Relaxed structures: amorphous Si95Ge5 oxide

A learned potential made each cell by melting and quenching, and DFT then relaxed it at 0 K.

A cell of the glass, with its volume free (GeO66Si32), relaxed in r2SCAN+rVV10:
99
Lattice="11.6568 0 0 0 11.6568 0 0 0 11.6568" pbc="T T T"
Si 8.886 6.899 0.13
O 7.971 5.58 0.173
Si 2.447 1.147 0.347
O 10.595 2.96 0.265
Si 0.462 3.534 0.323
O 5.821 4.124 0.376
O 4.882 6.583 0.428
O 5.951 0.044 0.63
O 5.535 9.113 0.621
O 1.386 2.277 0.688
O 3.89 1.642 0.872
O 3.005 8.414 1.009
Si 7.263 4.44 1.077
O 0.417 8.111 1.118
Si 4.548 7.966 1.173
O 1.981 11.487 1.173
O 8.248 3.177 1.271
Si 9.623 2.353 1.434
O 0.848 4.718 1.401
O 8.739 7.846 1.412
O 9.196 0.764 1.562
Si 5.076 0.916 1.665
Si 1.741 8.273 2.023
O 11.188 10.83 1.968
O 6.034 1.974 2.421
Si 1.052 11.114 2.447
O 7.002 5.094 2.526
Si 9.781 11.295 2.622
O 10.584 2.614 2.738
Si 1.494 5.263 2.797
O 1.868 6.848 2.799
O 4.767 7.822 2.764
O 4.419 11.64 2.84
Si 8.672 8.336 2.925
O 1.614 9.634 2.941
O 8.943 9.946 2.941
O 2.821 4.435 3.233
O 0.91 0.765 3.477
O 7.221 8.063 3.546
O 9.616 7.291 3.769
Si 11.209 1.641 3.903
O 0.413 5.02 3.948
O 10.082 0.449 4.029
Si 5.92 2.162 4.037
Si 5.706 8.319 3.967
Si 6.672 4.833 4.078
O 5.65 9.878 4.294
Si 4.964 11.299 4.332
O 4.392 2.626 4.355
O 5.103 5.1 4.351
O 6.988 3.279 4.478
Si 3.807 4.131 4.483
O 6.106 0.727 4.745
O 7.582 5.8 4.941
Si 9.076 6.397 5.026
O 11.418 2.718 5.118
Si 11.414 4.369 5.255
O 5.205 7.579 5.295
O 9.963 5.083 5.35
O 3.768 11.319 5.407
O 3.123 4.229 5.947
O 2.724 6.911 6.218
O 8.945 7.512 6.184
Si 4.173 7.597 6.524
O 0.544 4.864 6.587
O 1.733 10.374 6.734
Si 3.351 10.618 6.781
Ge 2.181 5.373 6.889
O 4.011 9.146 6.988
O 4.834 6.659 7.655
Si 8.605 7.463 7.74
Si 1.088 9.703 8.045
O 7.464 6.363 8.119
O 0.978 8.042 8.141
O 3.705 11.555 8.072
O 11.107 9.845 8.206
O 8.087 8.915 8.289
O 10.05 7.161 8.422
O 2.374 5.257 8.612
Si 5.978 6.571 8.773
Si 11.126 8.287 8.791
O 1.938 10.195 9.342
O 5.989 7.996 9.561
Si 3.163 11.23 9.582
O 5.606 5.395 9.79
Si 7.386 8.808 9.758
Si 1.995 5.18 10.179
O 2.578 0.838 10.412
O 11.242 8.46 10.381
O 7.018 10.221 10.427
O 4.364 10.596 10.45
O 0.869 4.056 10.499
O 8.388 7.864 10.595
O 1.36 6.559 10.776
O 3.353 4.774 10.995
Si 4.897 5.205 11.235
Si 5.692 10.422 11.346
Si 0.082 7.33 11.412
O 10.424 6.39 11.629

A cell of the glass, with its volume free (GeO66Si32), relaxed in r2SCAN+rVV10:
99
Lattice="11.4486 0 0 0 11.4486 0 0 0 11.4486" pbc="T T T"
O 5.13 5.2 0.104
O 1.987 5.676 0.079
O 3.893 7.493 0.127
O 10.909 6.361 0.305
O 1.853 1.757 0.593
Si 0.518 5.169 0.601
O 1.652 10.569 0.636
Si 7.333 10.706 0.579
Si 9.413 1.479 0.774
Ge 4.439 3.758 0.795
O 7.989 0.705 0.911
Si 2.633 6.924 0.941
Si 0.63 9.347 0.898
O 6.297 7.443 0.955
O 5.763 10.697 0.969
O 10.481 0.301 1.096
O 1.51 8.036 1.06
Si 7.846 7.823 1.206
O 8.019 9.439 1.359
Si 2.046 0.425 1.513
O 5.742 2.955 1.622
O 9.781 2.545 1.935
O 3.552 0.182 2.046
O 3.245 3.803 2.082
O 0.755 4.822 2.171
O 11.303 9.617 2.297
Si 4.9 10.794 2.325
O 2.905 6.32 2.452
O 8.429 7.045 2.51
Si 11.028 11.193 2.547
O 1.006 0.514 2.772
Si 2.253 4.848 2.836
O 6.818 4.997 2.945
Si 6.349 3.431 3.037
O 4.665 9.297 2.986
O 7.67 2.584 3.342
O 9.401 4.641 3.349
O 5.796 0.191 3.375
Si 9.219 3.035 3.356
Si 8.2 5.735 3.431
O 10.05 11.3 3.806
O 5.377 3.182 4.296
O 2.071 4.457 4.393
Si 5.085 8.621 4.417
O 6.045 7.322 4.501
O 9.765 2.245 4.672
Si 6.294 11.298 4.866
O 7.818 0.304 5.05
Si 9.378 0.686 5.015
O 8.122 6.039 5.029
O 3.746 8.111 5.166
O 6.009 9.731 5.166
Si 6.701 6.417 5.695
Si 5.263 3.634 5.845
O 5.362 0.609 5.924
O 5.708 5.169 5.929
Si 2.399 4.327 5.989
O 3.714 3.426 6.229
O 2.794 5.826 6.436
O 9.902 0.291 6.477
Si 3.273 7.356 6.526
O 6.145 2.796 6.943
O 1.236 3.607 6.891
O 1.941 8.128 6.945
O 0.647 10.353 6.865
O 6.915 7.011 7.183
Si 5.699 1.288 7.343
Si 10.999 11.318 7.559
O 4.421 7.556 7.654
Si 1.706 9.488 7.725
O 0.364 1.207 7.986
O 3.057 10.338 7.952
O 6.785 0.406 8.194
O 4.305 1.256 8.159
Si 0.7 2.782 8.201
Si 5.914 7.689 8.274
O 6.507 9.191 8.341
O 10.756 3.43 8.726
O 10.34 10.399 8.773
Si 3.726 11.411 8.95
O 1.067 9.072 9.155
Si 6.474 10.568 9.166
O 1.764 2.881 9.427
O 10.265 7.617 9.403
Si 10.956 9.102 9.594
O 4.958 10.713 9.719
O 5.859 7.048 9.772
O 2.688 0.541 10.008
O 9.363 5.072 10.135
Si 10.2 3.664 10.224
O 7.476 10.487 10.423
Si 2.525 2.044 10.584
Si 9.784 6.591 10.598
O 9.461 2.32 10.814
O 3.924 2.812 10.885
O 11.446 3.887 11.243
O 10.951 9.299 11.191
Si 5.328 6.784 11.289
O 8.552 7.321 11.303
